K2NaGa3Te6 (C2/m)

This crystal was built from RbScTe2 (R-3m; itself a constructed crystal) by replacing Rb by Na, then replacing Sc by Ga, then replacing 66.7% of the Na by K in an ordered pattern.

We optimised the atoms and lattice with plane-wave r2SCAN in VASP, keeping the symmetry. We then ran OFR2 (VASP) on the result. For comparison we relaxed it with PBEsol (GPAW) and the machine-learned potential PET-MAD-S 1.6.

Computing times, on virtual CPUs of a shared Intel Xeon server
Method | k-points | One run
r2SCAN (VASP) | 5×5×4 | not given
PBEsol (GPAW) | 5×5×4 | 4.4 min on 2 CPUs
OFR2 (VASP) | 5×5×4 | not given
HSE06 (VASP) | 6×6×4 | not given
PET-MAD-S 1.6 | n/a | under 1 s on 1 CPU
One run is the wall time to compute the 12-atom cell from scratch, at fixed geometry with those k-points, plus any analysis of its bands, orbitals and charges, which differs between methods. HSE06 (VASP) takes its exact exchange from every second k-point along each axis.

A machine-learned potential finds that this structure, once disturbed, distorts and gains at least 121 meV per atom. OFR2 is an orbital-free form of r2SCAN, made for metals, which takes the density's Laplacian in place of the kinetic energy density. The density of states is a broadened average over interpolated bands, and can be 20% or more from the value at the Fermi level itself.

Monoclinic, C2/m (No. 12), with a = 7.217 Å, b = 12.479 Å, c = 8.365 Å, β = 106.4°
Ga 4h (0, 0.1643, 1/2), 2d (0, 1/2, 1/2)
K 4g (0, 0.3318, 0)
Na 2a (0, 0, 0)
Te 8j (0.267, 0.1626, 0.309), 4i (0.223, 0, 0.701)

Method | Formation energy (eV/atom) | Volume per atom (Å³) | Bulk modulus (GPa) | Density of states within 0.4 eV of E_F (states/eV per atom)
r2SCAN | −0.576 | 30.11 | n/a | 0.25
PBEsol | −0.466 | 29.11 | n/a | 0.34
PET-MAD-S 1.6 | −0.606 | 30.04 | 31 | n/a
OFR2 | n/a | n/a | n/a | 0.31

It has no band gap in r2SCAN, and the states at the Fermi level are mainly Te p.

At 0 K, PET-MAD-S 1.6 finds no imaginary vibration at the zone centre.